Relaxed structures: W3Mg on amorphous SiO2

The learned potential PET-MAD made the oxide and the electrode by melting and quenching. DFT then relaxed the atoms toward forces of 0.1 eV/Å.

A periodic stack of oxide and electrode (Mg17O68Si34W52), relaxed in r2SCAN:
171
Lattice="10.5 0 0 0 10.5 0 0 0 26.2831" pbc="T T T"
Si 5.128 1.047 0.08
O 3.66 1.698 0.057
O 3.543 7.506 0.1
Si 1.945 7.2 0.218
O 4.837 9.958 0.24
O 1.465 5.645 0.313
O 6.137 7.737 0.361
O 8.02 3.257 0.483
O 8.53 9.005 0.585
Si 4.711 8.425 0.746
Si 2.471 2.443 0.824
O 6.172 1.502 1.237
O 8.313 6.471 1.184
Si 7.51 7.911 1.194
O 1.433 8.167 1.41
O 1.6 1.413 1.716
Si 7.584 2.188 1.667
O 3.198 3.518 1.779
O 8.733 1.041 1.976
O 4.523 8.421 2.362
Si 8.66 5.896 2.63
O 7.094 8.272 2.719
Si 1.286 8.766 2.922
O 10.253 9.397 2.896
O 9.629 4.573 2.953
O 7.345 2.897 3.111
Si 9.47 0.28 3.214
Si 1.671 1.152 3.311
Si 3.423 3.575 3.382
O 2.155 10.09 3.408
O 7.294 5.721 3.507
Si 5.667 8.655 3.497
O 9.664 6.838 3.557
O 3.195 5.141 3.697
O 4.9 3.157 3.818
O 5.931 10.237 3.787
O 0.138 1.228 3.914
O 1.825 7.564 3.87
O 2.484 2.367 3.996
Si 10.13 5.43 4.301
Si 6.36 2.947 4.411
O 8.501 0.136 4.515
Si 2.391 6.214 4.612
O 5.277 7.988 4.898
Si 6.917 0.095 5.02
O 1.046 5.329 4.961
Si 7.434 5.591 5.123
O 6.571 1.643 5.34
O 6.682 4.183 5.454
O 9.027 5.26 5.5
O 3.164 6.562 5.932
Mg 9.881 1.071 6.122
O 7.063 6.788 6.064
O 6.873 9.503 6.194
Si 5.997 8.034 6.564
Mg 3.154 8.23 6.95
Mg 4.096 5.43 7.362
Mg 9.601 5.402 7.517
Mg 6.792 4.045 7.783
Mg 2.037 1.156 7.873
W 1.688 4.008 8.127
Mg 7.29 1.372 8.332
W 4.354 2.61 8.425
W 9.977 2.659 8.396
Mg 7.641 9.068 8.735
W 4.616 0.016 8.842
W 10.145 10.473 8.92
W 5.094 7.773 9.069
W 2.212 9.184 9.242
W 10.3 7.804 9.328
W 7.903 6.445 9.634
W 2.689 6.568 9.594
W 0.291 5.228 9.984
W 5.486 5.198 9.954
W 8.338 3.834 10.17
W 3.063 3.847 10.255
W 5.881 2.513 10.491
W 0.656 2.51 10.556
W 8.664 1.147 10.829
W 3.426 1.143 10.851
W 6.241 10.337 11.003
W 1.002 10.408 11.162
W 9.074 8.99 11.344
W 3.788 9.002 11.391
W 6.584 7.696 11.561
Mg 1.304 7.659 11.691
W 9.325 6.3 11.936
W 4.085 6.35 11.934
W 6.905 5.007 12.235
W 1.705 4.96 12.302
W 4.519 3.666 12.564
W 9.729 3.658 12.553
W 7.306 2.337 12.827
W 2.068 2.346 12.858
W 4.84 0.962 13.119
W 10.101 0.978 13.169
W 7.64 10.158 13.412
W 2.367 10.09 13.459
W 5.216 8.792 13.635
W 10.45 8.779 13.747
W 7.973 7.496 13.933
W 2.809 7.462 14.029
W 0.313 6.145 14.327
W 5.585 6.174 14.267
W 3.108 4.834 14.548
W 8.336 4.842 14.581
W 0.697 3.446 14.806
W 5.941 3.519 14.857
W 3.432 2.189 15.012
W 8.783 2.216 15.2
W 1.034 0.905 15.391
W 6.359 0.873 15.368
W 9.136 9.968 15.739
Mg 3.832 10.027 15.971
W 9.136 7.218 16.095
Mg 1.252 8.428 16.317
Mg 6.628 8.635 16.338
Mg 4.031 6.906 16.554
Mg 9.88 4.583 17.015
Mg 6.871 5.491 16.976
W 7.897 1.037 17.296
Mg 5.156 2.351 17.374
Mg 9.439 8.844 18.368
O 3.012 9.522 20.125
O 3.041 1.867 20.277
O 4.318 4.365 20.274
O 7.562 0.249 20.428
O 4.678 7.138 20.406
O 9.599 8.987 20.556
Si 4.212 8.653 20.841
Si 2.65 0.426 20.916
O 5.501 2.103 20.888
O 5.316 9.864 20.912
Si 4.082 2.911 20.994
O 1.038 0.367 21.086
Si 6.193 0.699 21.219
Si 4.599 5.695 21.209
Si 8.267 9.629 21.369
Si 0.091 9.745 21.709
O 7.238 8.581 22.051
O 5.904 5.273 22.153
O 3.32 5.754 22.226
O 3.393 0.42 22.396
O 3.693 8.382 22.363
O 3.534 3.207 22.507
O 9.272 10.358 22.453
O 6.794 0.873 22.731
O 0.846 8.782 22.749
Si 3.258 4.585 23.356
Si 3.792 9.65 23.358
Si 6.588 8.459 23.569
Si 5.951 5.465 23.806
O 5.901 7.066 23.894
O 5.354 9.527 23.867
O 8.088 2.746 24.13
O 1.841 4.661 24.125
Si 7.175 1.416 24.205
O 4.551 4.81 24.349
Si 1.135 8.974 24.344
O 7.945 8.554 24.437
O 2.613 9.666 24.485
O 7.213 4.991 24.729
O 5.76 1.584 24.968
O 10.371 9.723 25.039
O 1.254 7.561 25.078
O 8.057 0.476 25.181
Si 8.317 3.893 25.264
O 9.849 4.488 25.25
Si 8.788 9.568 25.371
Si 0.972 4.516 25.503
O 1.409 3.087 26.096

A periodic stack of oxide and electrode (Mg17O68Si34W52), relaxed in r2SCAN:
171
Lattice="10.5 0 0 0 10.5 0 0 0 27.2353" pbc="T T T"
O 3.159 0.186 0.049
O 2.289 3.78 0.602
O 4.851 8.769 0.816
O 9.755 7.781 0.973
Si 6.251 8.039 1.11
Si 0.265 6.539 1.222
O 9.912 5.152 1.32
O 7.477 9.073 1.31
Si 3.765 9.865 1.271
O 9.7 10.302 1.791
O 1.254 1.53 1.899
Si 8.969 8.87 1.901
Si 2.009 2.986 2.013
O 2.541 9.074 1.958
O 4.547 0.402 2.209
O 9.392 2.525 2.154
Si 10.255 1.16 2.456
Si 9.921 4.03 2.486
O 6.091 7.176 2.476
O 1.099 6.983 2.57
O 3.394 2.736 2.772
O 0.992 3.886 2.917
Si 2.319 7.936 3.088
O 3.598 6.94 3.201
Si 4.26 1.491 3.356
O 8.842 8.307 3.42
O 8.984 4.7 3.57
O 5.692 2.154 3.715
Si 5.076 7.307 3.743
O 10.221 0.865 4.055
O 3.471 0.715 4.528
O 2.174 8.761 4.485
O 5.051 8.692 4.619
O 5.611 6.45 5.019
Si 8.684 8.118 5.023
Si 6.331 2.702 5.084
O 6.945 4.298 5.058
Si 8.501 4.925 5.063
O 7.676 1.871 5.38
O 8.812 6.503 5.374
Si 2.754 10.042 5.389
Si 10.337 0.242 5.543
O 7.305 8.522 5.748
O 9.721 9.221 5.667
O 1.375 0.185 5.969
O 9.33 3.946 6.07
Si 5.733 7.967 6.062
O 5.137 2.81 6.151
Mg 5.49 4.999 6.359
O 9.735 1.304 6.657
Si 8.523 2.497 6.673
O 3.528 9.632 6.735
Mg 2.682 8.169 7.891
Mg 2.262 3.552 8.028
Mg 9.859 4.973 8.242
W 5.019 2.422 8.268
Mg 7.717 8.896 8.286
W 5.319 7.443 8.511
W 4.918 10.115 8.473
Mg 10.011 1.805 8.713
W 7.366 3.437 8.677
W 4.606 4.91 8.9
Mg 2.36 0.894 9.284
W 2.081 5.857 9.557
W 7.273 6.075 9.584
W 7.157 0.978 9.681
Mg 0.911 8.774 10.48
W 9.996 6.266 10.707
W 4.779 0.96 10.825
W 3.527 3.352 10.806
W 0.85 3.808 10.809
W 3.663 8.857 10.818
W 8.695 3.447 10.868
W 6.137 8.842 10.873
W 4.739 6.249 11.032
W 6.038 3.651 11.061
W 8.703 8.719 11.067
W 9.962 0.751 11.187
W 2.179 0.981 12.036
W 2.16 6.422 11.984
W 7.426 0.951 12.119
W 7.44 6.191 12.105
W 10.28 2.334 13.193
Mg 2.344 3.705 13.186
W 10.062 4.977 13.154
W 10.127 7.482 13.203
W 2.193 8.905 13.159
W 4.84 2.152 13.329
W 4.862 7.472 13.286
W 4.735 10.122 13.345
W 7.522 3.532 13.358
W 4.953 4.871 13.385
W 7.425 8.793 13.353
W 9.979 10.14 13.451
W 2.132 1.055 14.637
W 7.525 6.203 14.64
W 2.215 6.309 14.615
Mg 7.296 0.843 14.93
W 0.843 3.861 15.339
W 0.854 8.867 15.506
W 6.097 3.673 15.576
W 8.79 3.847 15.613
W 6.092 8.543 15.569
W 3.43 8.673 15.589
W 10.128 1.165 15.751
W 3.433 3.422 15.781
W 4.782 6.027 15.795
W 10.103 6.3 15.819
W 8.764 8.714 15.76
W 4.541 0.497 15.9
W 2.457 5.538 16.923
W 2.094 0.184 17.053
Mg 7.43 6.288 17.327
W 10.116 10.095 17.634
Mg 7.99 2.089 17.666
Mg 6.937 9.963 17.821
Mg 0.737 2.776 17.883
Mg 4.779 2.338 18.005
Mg 4.487 7.758 18.046
Mg 1.454 7.923 18.183
O 0.035 3.059 19.847
O 2.154 1.944 20.944
O 8.293 4.183 20.869
O 5.798 5.568 20.896
O 4.676 0.816 20.999
Si 0.552 1.912 21.019
O 10.478 0.405 21.107
Si 9.891 4.028 21.082
O 10.271 8.137 21.161
O 4.287 3.448 21.4
Si 3.634 1.995 21.547
O 10.483 5.489 21.488
Si 7.263 5.229 21.588
O 8.135 6.569 21.831
Si 9.74 6.844 22.01
Si 10.421 9.547 21.999
Si 5.026 4.704 22.102
O 10.403 2.907 22.163
Si 4.672 0.143 22.51
O 3.93 9.208 22.584
O 6.498 4.443 22.833
O 1.286 9.43 22.87
O 9.069 9.537 22.932
O 3.65 1.355 23.056
O 3.962 5.358 23.098
O 6.043 0.18 23.355
O 9.935 7.231 23.602
Si 2.654 8.938 23.58
O 2.619 7.38 24.005
Si 9 8.464 24.189
O 10.177 1.473 24.382
Si 3.646 6.201 24.455
O 7.611 7.717 24.56
O 5.057 6.861 24.915
O 2.923 9.816 24.894
Si 6.144 0.284 24.992
O 7.625 0.855 25.374
O 9.458 9.463 25.408
Si 9.243 0.601 25.458
O 4.845 1.123 25.513
O 2.142 1.744 25.531
Si 6.285 7.731 25.507
Si 0.582 2.167 25.61
O 2.962 5.212 25.555
O 5.918 9.303 25.587
Si 3.29 0.628 25.757
O 0.668 3.789 25.821
Si 1.784 4.736 26.599
O 10.078 1.353 26.689
O 6.576 7.174 27.003
O 1.231 6.163 27.188

A periodic stack of oxide and electrode (Mg17O68Si34W52), relaxed in r2SCAN:
171
Lattice="10.5 0 0 0 10.5 0 0 0 27.3231" pbc="T T T"
Si 2.494 5.463 0.021
O 0.907 5.602 0.413
O 0.144 2.127 0.457
Si 1.132 9.625 0.461
Si 10.387 6.864 0.568
O 0.748 8.159 0.962
O 3.298 4.62 1.164
Si 3.45 2.993 1.265
O 5.74 8.531 1.436
O 1.235 0.1 1.741
O 9.28 6.746 1.737
Si 0.786 1.652 1.881
O 4.764 2.38 1.971
O 2.14 2.501 2.101
O 6.51 0.336 2.532
Si 6.305 9.219 2.794
O 10.162 1.781 3.047
Si 5.67 1.633 3.074
Si 8.893 7.308 3.2
O 7.752 8.488 3.166
O 6.613 2.809 3.702
O 8.283 5.99 3.931
O 5.133 9.084 3.923
O 10.291 7.655 4.018
O 4.812 1.08 4.328
Si 9.863 2.206 4.589
O 9.921 3.844 4.565
O 3.797 4.236 4.689
O 2.648 10.336 4.757
Si 4.3 10.12 4.907
Si 8.958 5.046 5.035
O 1.888 6.139 5.125
O 8.377 1.901 5.265
Si 7.031 2.884 5.265
Si 0.575 7.065 5.345
O 0.553 1.524 5.44
Si 3.375 5.585 5.611
O 7.651 4.355 5.77
Si 1.942 0.804 5.88
O 4.392 6.742 5.854
Si 4.029 3.245 5.994
O 9.886 6.023 5.964
O 3.045 1.986 6.225
O 5.643 2.848 6.16
O 0.669 8.137 6.53
O 4.559 9.789 6.451
O 3.459 4.496 6.977
Mg 4.848 7.929 7.31
O 1.717 10.477 7.256
Mg 7.123 4.991 7.752
Mg 9.651 7.117 7.762
Si 1.164 8.99 8.086
Mg 3.525 10.286 8.276
Mg 9.953 4.033 8.688
Mg 3.299 5.008 8.982
Mg 6.121 0.935 9.107
W 7.66 8.627 9.738
W 2.617 8.046 9.914
W 8.414 6.154 10.006
W 5.945 5.787 10.112
W 10.283 8.481 10.1
W 5.144 8.553 10.119
W 7.242 3.422 10.153
Mg 9.219 1.138 10.27
Mg 1.651 2.597 10.423
W 0.906 6.051 10.385
W 3.933 0.294 11.191
W 4.823 2.964 11.153
W 9.552 3.973 11.376
W 1.254 10.249 11.486
W 6.619 0.014 11.681
Mg 3.697 6.003 11.718
W 6.898 7.639 12.163
W 9.077 9.447 12.175
W 9.468 6.603 12.408
W 6.853 5.101 12.484
W 7.221 2.603 12.586
W 1.32 4.722 12.578
W 1.405 7.816 12.605
W 4.439 8.571 12.753
W 2.732 2.063 12.933
W 0.04 1.797 12.998
W 5.276 0.93 13.62
W 4.398 4.003 13.631
W 2.588 9.993 13.81
W 9.306 4.114 13.963
W 7.045 9.244 14.265
W 10.261 9.203 14.4
W 8.325 1.191 14.523
W 2.83 6.411 14.474
W 5.392 6.568 14.626
W 7.962 6.377 14.741
W 0.216 6.417 14.787
W 1.674 3.668 14.872
W 6.541 3.51 15.178
W 1.082 0.886 15.331
W 4.473 9.237 15.395
W 3.813 1.812 15.482
W 10.027 2.716 16.237
W 3.975 4.556 16.248
W 6.148 0.699 16.365
Mg 1.517 8.583 16.484
W 8.976 10.263 16.498
W 6.574 8.291 16.585
W 9.088 7.689 16.732
W 9.063 5.127 16.846
W 1.244 5.271 16.894
W 6.417 5.27 16.983
W 7.688 2.631 17.319
Mg 3.921 7.153 17.295
W 2.316 2.655 17.397
Mg 3.469 0.019 17.792
W 0.356 0.845 17.931
W 5.166 2.599 17.956
Mg 7.187 10.194 18.741
Mg 10.498 3.577 18.916
Mg 0.265 7.104 18.939
Mg 3.255 4.775 18.955
Si 9.328 1.119 19.949
O 5.556 2.441 19.941
O 7.664 0.875 20.51
O 9.527 2.731 20.64
O 10.145 0.019 20.981
Si 6.184 1.473 21.033
O 10.473 7.639 21.073
O 5.264 0.1 21.176
O 0.276 4.937 21.398
Si 10.227 9.168 21.826
Si 10.007 3.553 21.921
Si 0.422 6.401 22.113
O 3.63 8.853 22.444
O 8.784 8.941 22.493
O 6.211 2.109 22.576
O 1.934 6.789 22.564
Si 4.864 9.89 22.58
O 0.528 2.646 22.785
O 8.822 4.056 22.925
O 0.991 9.192 22.87
O 6.197 9.133 23.11
Si 2.31 8.268 23.174
O 9.962 6.351 23.425
O 4.433 0.556 23.639
Si 7.71 9.08 23.666
Si 5.369 1.858 23.961
Si 9.35 5.009 24.143
Si 0.63 2.743 24.396
O 4.526 3.132 24.526
O 8.083 10.388 24.536
O 7.798 7.807 24.622
O 2.122 2.438 24.844
O 0.09 4.22 24.838
O 2.597 8.12 24.758
O 10.221 1.652 25.122
O 8.199 5.359 25.212
O 6.238 1.496 25.279
Si 3.308 3.202 25.599
Si 7.349 0.499 25.847
O 2.809 4.709 25.934
Si 8.12 6.854 25.857
Si 3.226 8.269 26.238
O 4.813 8.482 26.186
O 9.58 7.11 26.511
Si 9.937 1.217 26.638
O 8.345 1.333 26.8
O 6.886 9.783 26.786
O 10.458 10.193 26.822
O 6.947 7.095 26.941
O 3.544 2.473 27.039
O 2.529 9.53 26.979
O 3.033 6.958 27.156
Si 6.081 8.455 27.183

A periodic stack of oxide and electrode (Mg17O68Si34W52), relaxed in r2SCAN:
171
Lattice="10.5 0 0 0 10.5 0 0 0 26.4035" pbc="T T T"
O 3.333 8.78 0.171
Si 7.184 4.059 0.406
O 10.331 2.803 0.533
O 5.883 5.011 0.486
Si 4.369 5.442 0.849
O 6.892 2.636 1.144
O 2.288 2.209 1.153
O 8.474 4.665 1.171
O 0.536 5.227 1.279
O 8.674 9.313 1.329
Si 9.932 4.053 1.474
Si 3.273 8.065 1.633
O 4.341 6.84 1.688
O 3.73 4.286 1.784
O 1.793 7.471 1.897
O 4.653 1.791 2.128
Si 3.358 2.771 2.213
Si 0.658 6.445 2.341
O 9.698 7.153 2.41
Si 6.179 2.162 2.512
Si 9.149 8.637 2.702
O 3.571 9.179 2.749
O 9.982 3.637 3.055
O 7.087 1 3.258
O 10.35 9.333 3.526
O 6.028 3.387 3.596
O 7.797 8.732 3.61
O 2.735 2.795 3.715
O 7.044 6.219 3.677
O 0.914 5.735 3.797
O 0.733 1.155 4.125
Si 10.475 4.517 4.323
Si 6.763 7.722 4.285
Si 4.069 9.359 4.271
O 5.286 8.268 4.446
O 4.638 0.361 4.505
Si 7.68 0.951 4.784
Si 1.74 2.196 4.847
Si 0.046 10.345 4.776
O 9.178 5.162 5.065
Si 7.682 5.712 5.116
O 9.024 0.218 5.207
O 7.787 2.499 5.244
Si 6.362 3.272 5.178
O 0.801 3.524 5.353
O 2.914 9.181 5.361
O 6.596 4.73 5.815
O 7.364 7.214 5.786
O 6.703 0.249 5.922
Si 5.12 0.8 6.011
O 2.447 1.369 6.03
O 5.24 2.443 5.999
O 0.73 9.883 6.16
Si 2.432 10.225 6.643
O 4.294 0 7.096
Mg 8.055 10.283 7.601
W 0.357 4.102 7.703
Mg 6.529 7.073 7.667
Mg 2.824 6.277 8.113
Mg 0.53 9.05 8.395
Mg 5.207 4.048 8.489
W 8.77 4.819 8.895
W 9.723 2.142 9.029
W 2.349 3.229 8.968
W 3.373 9.949 9.169
W 8.578 7.782 9.404
W 7.015 2.105 9.495
W 0.36 6.331 9.492
W 6.032 9.709 9.637
W 4.974 7.256 9.925
W 1.307 0.851 10.054
W 4.371 1.625 10.265
W 8.925 10.252 10.273
W 6.76 5.409 10.472
W 0.436 3.794 10.554
W 3.604 4.904 10.6
W 2.55 7.916 10.6
W 8.333 3.285 11.297
W 9.257 5.938 11.499
W 7.399 8.016 11.625
W 0.12 8.558 11.574
W 6.841 0.747 11.65
W 2.472 2.81 11.922
W 5.558 3.567 11.939
W 4.857 9.339 11.963
Mg 1.432 5.833 12.135
W 2.377 10.348 12.145
W 10.328 1.272 12.18
W 4.777 6.476 12.466
W 4.512 1.537 13.167
W 8.655 9.844 13.173
W 7.403 5.41 13.305
W 10.292 3.994 13.432
W 2.59 7.758 13.468
W 7.598 2.371 13.604
W 3.083 4.378 13.878
W 9.586 7.26 13.91
W 6.476 8.066 14.103
W 1.821 1.665 14.231
W 0.713 9.566 14.27
W 6.375 0.173 14.534
W 3.697 9.813 14.661
W 5.632 3.966 14.785
W 9.605 1.326 14.951
W 1.204 5.96 15.057
W 4.713 6.439 15.229
W 8.618 4.184 15.385
W 3.98 1.927 15.685
W 8.383 9.534 15.762
W 0.706 3.268 15.893
W 7.959 6.813 15.909
W 2.777 7.888 16.248
W 1.921 0.084 16.373
Mg 7.073 1.887 16.55
Mg 3.205 4.628 16.8
Mg 0.015 8.16 16.831
Mg 5.555 9.18 16.778
Mg 6.494 4.813 17.337
Mg 10.039 5.26 17.559
Mg 9.945 0.817 17.679
Mg 2.209 2.318 18.217
Mg 4.643 6.842 18.217
Mg 7.782 7.23 18.723
Mg 1.824 7.161 19.128
O 6.184 5.809 19.159
Si 3.135 4.574 19.557
O 2.019 3.277 20.114
O 0.422 7.425 20.39
O 7.155 3.739 20.462
O 4.5 4.272 20.544
Si 5.981 4.906 20.509
O 9.86 3.591 20.805
O 0.543 1.252 20.934
Si 0.81 2.859 21.102
O 8.462 1.415 21.21
O 8.387 7.211 21.244
Si 8.374 3.048 21.276
O 9.629 9.506 21.447
Si 9.911 7.892 21.477
Si 9.776 0.568 21.715
O 6.184 5.918 21.779
Si 7.344 6.81 22.46
O 1.211 3.111 22.646
O 8.127 3.416 22.819
O 10.271 7.431 23.01
O 6.863 8.208 23.149
O 10.021 0.845 23.301
O 2.123 5.327 23.553
O 7.982 5.924 23.649
Si 1.115 4.106 23.897
Si 8.466 4.425 24.011
O 10.07 4.484 24.213
O 3.222 7.612 24.165
O 0.854 9.324 24.38
O 4.868 9.68 24.364
Si 0.122 7.88 24.514
Si 6.273 8.812 24.526
Si 0.209 0.275 24.644
Si 2.498 6.306 24.774
Si 4.105 8.482 25.187
O 1.341 1.162 25.338
O 1.738 3.6 25.302
O 7.643 3.865 25.28
O 1.064 6.844 25.323
O 5.529 7.664 25.443
O 7.269 9.658 25.442
O 9.314 8.074 25.457
O 9.569 0.198 25.777
O 3.437 5.682 25.939
Si 8.695 9.412 26.136
Si 1.299 2.435 26.32

A periodic stack of oxide and electrode (Mg17O68Si34W52), relaxed in r2SCAN:
171
Lattice="10.5 0 0 0 10.5 0 0 0 27.2492" pbc="T T T"
O 5.799 4.293 0.235
Si 0.621 5.855 0.212
O 1.258 1.611 0.552
Si 0.296 2.94 0.61
O 7.504 9.244 0.709
O 4.662 7.577 0.812
O 0.787 4.427 0.967
O 0.853 9.544 1.077
O 0.152 6.997 1.268
O 9.639 2.695 1.734
Si 5.663 4.863 1.737
O 4.108 5.348 1.936
Si 0.947 8.209 2.001
O 6.481 0.696 2.13
O 6.774 6.05 2.063
Si 3.897 6.955 2.089
O 2.423 7.599 2.206
Si 7.489 9.884 2.175
O 9 10.328 2.571
O 6.217 3.973 3.015
Si 9.542 3.359 3.208
O 8.797 4.767 3.28
O 6.931 8.83 3.312
Si 5.483 0.796 3.398
O 0.329 8.702 3.44
O 4.639 9.905 3.43
Si 7.24 5.261 3.465
O 4.651 7.321 3.464
Si 10.127 10.144 3.722
O 0.821 0.799 3.814
O 4.345 1.881 3.797
O 0.57 3.434 3.828
Si 5.44 8.607 3.982
O 8.777 2.291 4.163
O 6.512 0.859 4.666
Si 1.06 2.166 4.691
O 6.97 5.967 4.841
O 9.326 10.381 5.146
Si 3.917 1.723 5.377
O 2.47 2.427 5.421
Si 9.071 1.456 5.511
O 5.362 8.513 5.628
O 3.829 0.208 5.925
O 0.05 2.007 6.021
Si 6.44 1.317 6.209
O 5.18 2.408 6.287
Mg 6.415 6.816 6.46
O 7.925 1.828 6.584
Si 4.633 9.555 6.898
O 6.138 10.475 7.022
Mg 0.82 2.001 7.943
Mg 5.371 3.969 8.044
Mg 1.016 8.776 8.282
W 6.771 9.276 8.717
W 3.262 6.388 9.349
W 6.052 6.724 9.311
W 4.105 8.96 9.303
W 8.541 5.921 9.533
W 2.651 3.448 9.557
W 9.18 2.939 9.66
W 10.065 0.306 9.991
W 4.792 1.289 9.962
W 0.746 5.44 9.956
W 8.898 8.475 9.996
W 2.226 0.57 10.052
W 7.524 0.863 10.409
W 7.173 3.93 10.633
W 4.649 4.379 10.634
W 1.909 8.267 10.795
W 0.761 2.647 11.031
W 6.214 9.157 11.07
W 7.284 6.594 11.736
W 4.331 7.106 11.664
W 10.351 7.309 11.949
W 9.641 4.667 12.011
W 5.804 2.201 12.132
W 2.211 5.199 12.068
W 3.028 2.418 12.309
Mg 3.911 10.205 12.34
W 8.869 1.882 12.35
W 0.942 10.372 12.353
W 8.623 9.36 12.526
W 4.937 4.698 13.171
W 2.461 7.953 13.325
W 7.431 4.341 13.52
W 5.968 7.991 13.579
W 6.697 0.271 13.651
W 0.513 2.813 13.688
W 8.627 6.807 13.961
W 0.733 5.744 14.193
W 4.69 2.043 14.493
W 0.205 8.757 14.502
W 2.086 0.797 14.587
W 9.507 0.68 14.697
W 2.618 3.855 14.796
W 3.954 6.322 14.846
W 7.487 2.276 15.23
Mg 4.387 9.505 15.198
W 7.776 9.189 15.356
W 5.637 4.19 15.76
W 6.782 6.575 15.754
Mg 9.107 4.525 15.868
W 1.76 7.205 16.044
W 9.58 7.257 16.466
W 6.112 0.744 16.624
Mg 0.675 2.296 16.576
W 3.578 1.664 16.697
W 2.191 9.742 16.858
W 10.16 9.745 16.863
Mg 2.678 4.742 17.491
Mg 4.48 7.508 17.467
Mg 8.501 1.26 17.927
Mg 7.44 8.778 18.106
Mg 7.435 5.585 18.273
Mg 5.9 2.97 18.473
Mg 1.021 7.718 18.696
Mg 4.52 10.25 18.686
Mg 1.479 0.7 19.048
Si 9.881 2.892 19.58
O 6.9 4.238 19.675
O 1.703 6.322 19.803
O 0.803 2.168 20.34
O 9.046 3.4 20.96
Si 7.678 4.291 21.102
O 8.151 5.836 21.414
Si 1.693 6.372 21.376
O 1.926 0.172 21.586
O 9.107 8.31 21.738
Si 0.946 1.508 21.831
O 2.24 7.896 21.839
O 9.997 0.734 22.027
O 2.576 5.107 21.967
O 0.219 6.213 22.061
O 6.714 3.753 22.307
Si 9.211 6.737 22.267
Si 1.887 9.302 22.54
Si 9.505 9.718 22.515
O 1.615 2.658 22.808
O 4.181 3.266 23.077
Si 2.683 3.937 23.082
O 0.394 9.241 23.227
O 8.091 10.039 23.22
Si 5.767 3.082 23.444
O 6.229 1.502 23.587
O 8.866 6.527 23.846
O 2.869 9.648 23.776
Si 7.488 0.674 24.193
O 8.715 1.7 24.536
O 2.415 4.772 24.49
O 5.983 3.767 24.887
O 1.898 7.523 24.859
Si 2.372 9.069 25.208
Si 2.632 6.135 25.36
Si 8.803 6.476 25.463
O 4.207 6.488 25.56
O 7.181 10.402 25.59
O 8.623 8.032 25.928
O 1.302 10.102 25.862
O 7.662 5.43 25.964
O 6.109 8.127 25.977
Si 8.998 1.984 26.101
Si 6.81 4.075 26.24
O 10.152 5.925 26.174
O 3.618 8.995 26.219
O 10.198 3.037 26.346
Si 7.397 8.99 26.377
Si 4.648 7.768 26.47
O 7.673 2.747 26.649
O 9.571 0.611 26.84
O 2.12 6.025 26.891
Si 0.631 0.198 27.215
